Relaxed surfaces of Pd7Zn8 (Immm)

Miller indices refer to the conventional cell with roughly a = 2.9 Å, b = 3.3 Å, c = 43.4 Å. A slab's termination, or an adsorbate's site, needn't be the most stable one. Unless it was free, the lattice is the bulk crystal's, which may come from another functional.

A (001) slab (7 Pd and 8 Zn atoms), relaxed in r2SCAN:
15
Lattice="2.8933 0 0 0 3.3269 0 0 0 34.5452" pbc="T T F"
Zn 0 0 7.277
Pd 1.447 1.663 8.56
Zn 0 0 10.072
Pd 1.447 1.663 11.485
Zn 0 0 12.939
Pd 1.447 1.663 14.38
Zn 0 0 15.828
Pd 1.447 1.663 17.273
Zn 0 0 18.718
Pd 1.447 1.663 20.165
Zn 0 0 21.607
Pd 1.447 1.663 23.06
Zn 0 0 24.473
Pd 1.447 1.663 25.985
Zn 0 0 27.268

A (110) slab (35 Pd and 40 Zn atoms), relaxed in r2SCAN:
75
Lattice="4.4091 0 0 -2.2045 21.6878 0 0 0 23.0129" pbc="T T F"
Zn 2.457 10.165 6.976
Zn 0.254 11.524 6.976
Zn 2.458 1.457 7.083
Zn 2.456 4.359 7.086
Zn 2.454 7.271 7.092
Zn 0.25 14.418 7.089
Zn 0.251 17.331 7.083
Zn 0.253 20.232 7.082
Pd 0.261 8.766 7.228
Pd 2.467 12.922 7.226
Pd 0.262 0.001 7.267
Pd 0.261 2.907 7.273
Pd 0.258 5.811 7.274
Pd 2.464 15.878 7.27
Pd 2.465 18.783 7.271
Pd 2.585 0.001 9.318
Pd 2.584 2.902 9.324
Pd 2.578 5.808 9.319
Zn 0.377 7.29 9.344
Pd 2.57 8.742 9.295
Zn 0.366 10.173 9.33
Zn 2.571 11.514 9.327
Pd 0.366 12.946 9.294
Zn 2.581 14.399 9.34
Pd 0.374 15.881 9.316
Pd 0.379 18.787 9.322
Zn 0.388 1.453 9.36
Zn 0.384 4.364 9.366
Zn 2.589 17.325 9.363
Zn -1.816 20.236 9.358
Pd 0.612 0 11.506
Zn 2.816 1.451 11.507
Pd 0.612 2.907 11.507
Zn 2.816 4.361 11.508
Pd 0.612 5.821 11.508
Zn 2.817 7.271 11.508
Pd 0.613 8.729 11.509
Zn 2.817 10.121 11.506
Zn 0.611 11.566 11.507
Pd 2.815 12.959 11.504
Zn 0.611 14.416 11.505
Pd -1.593 15.867 11.505
Zn 0.612 17.326 11.505
Pd -1.593 18.781 11.506
Zn 0.612 20.237 11.506
Zn 0.839 4.363 13.65
Zn -1.365 17.324 13.647
Pd 3.047 -0.001 13.695
Zn 0.835 1.452 13.654
Pd 3.048 2.901 13.691
Pd 3.054 5.807 13.696
Zn 0.847 7.289 13.672
Pd 3.062 8.742 13.719
Zn 0.857 10.174 13.686
Zn 3.062 11.514 13.683
Pd 0.858 12.946 13.717
Zn -1.358 14.398 13.668
Pd 0.85 15.88 13.694
Pd 0.844 18.786 13.689
Zn -1.369 20.235 13.653
Pd 0.962 -0.001 15.746
Pd 0.962 2.905 15.742
Pd 0.964 5.81 15.743
Pd -1.239 15.877 15.739
Pd -1.242 18.781 15.74
Pd 0.961 8.766 15.787
Pd -1.242 12.922 15.785
Zn 3.175 1.456 15.931
Zn 3.176 4.356 15.93
Zn 3.178 7.27 15.923
Zn 0.974 14.417 15.921
Zn 0.972 17.329 15.927
Zn 0.97 20.23 15.93
Zn 3.174 10.164 16.037
Zn 0.971 11.523 16.037

A (0 1 15) slab (35 Pd and 40 Zn atoms), relaxed in r2SCAN with the first 15 atoms held:
75
Lattice="2.8933 0 0 1.4467 33.06 0 0 0 23.0592" pbc="T T F"
Pd 1.447 2.094 11.53
Zn 2.893 4.299 11.528
Pd 1.447 6.502 11.53
Zn 2.893 8.711 11.523
Pd 1.447 10.913 11.526
Zn 2.893 13.125 11.517
Pd 1.447 15.339 11.505
Zn 2.893 17.53 11.521
Zn 1.447 19.718 11.538
Zn 1.447 24.123 11.542
Pd 2.893 26.335 11.533
Zn 1.447 28.537 11.536
Pd 2.893 30.746 11.529
Zn 1.447 32.948 11.531
Pd 2.893 21.909 11.554
Zn 1.447 14.895 6.945
Zn 2.893 3.874 7.085
Zn 2.893 8.259 7.087
Zn 2.893 12.615 7.069
Zn 1.447 19.293 7.14
Zn 1.447 23.718 7.111
Zn 1.447 28.131 7.094
Zn 1.447 32.538 7.09
Pd 1.447 1.687 7.282
Pd 1.447 6.078 7.28
Pd 1.447 10.452 7.271
Pd 2.893 17.049 7.308
Pd 2.893 21.512 7.299
Pd 2.893 25.934 7.287
Pd 2.893 30.345 7.282
Pd 1.447 4.033 9.337
Pd 1.447 8.445 9.34
Pd 1.447 12.878 9.32
Zn 2.893 15.032 9.276
Pd 2.893 28.271 9.337
Pd 2.893 32.683 9.338
Zn 2.893 1.836 9.378
Zn 2.893 6.249 9.376
Zn 2.893 10.671 9.366
Zn 1.447 17.231 9.403
Pd 2.893 19.406 9.375
Zn 1.447 21.647 9.402
Pd 2.893 23.852 9.35
Zn 1.447 26.067 9.385
Zn 1.447 30.484 9.378
Pd 1.447 0.155 13.722
Zn 2.893 2.351 13.682
Pd 1.447 4.565 13.721
Zn 2.893 6.764 13.681
Pd 1.447 8.977 13.722
Zn 2.893 11.181 13.675
Pd 1.447 13.396 13.709
Zn 2.893 15.6 13.657
Pd 1.447 17.842 13.685
Zn 2.893 20.017 13.656
Pd 2.893 24.369 13.739
Zn 1.447 26.577 13.693
Pd 2.893 28.803 13.719
Zn 1.447 30.999 13.683
Zn 1.447 22.216 13.783
Pd 1.447 2.501 15.777
Pd 1.447 6.903 15.777
Pd 1.447 11.314 15.772
Pd 1.447 15.736 15.76
Pd 1.447 20.199 15.751
Pd 2.893 26.796 15.788
Pd 2.893 31.17 15.779
Zn 2.893 13.53 15.948
Zn 2.893 17.955 15.919
Zn 2.893 0.314 15.974
Zn 2.893 4.71 15.969
Zn 2.893 9.117 15.965
Zn 1.447 24.633 15.991
Zn 1.447 28.989 15.972
Zn 2.893 22.353 16.114
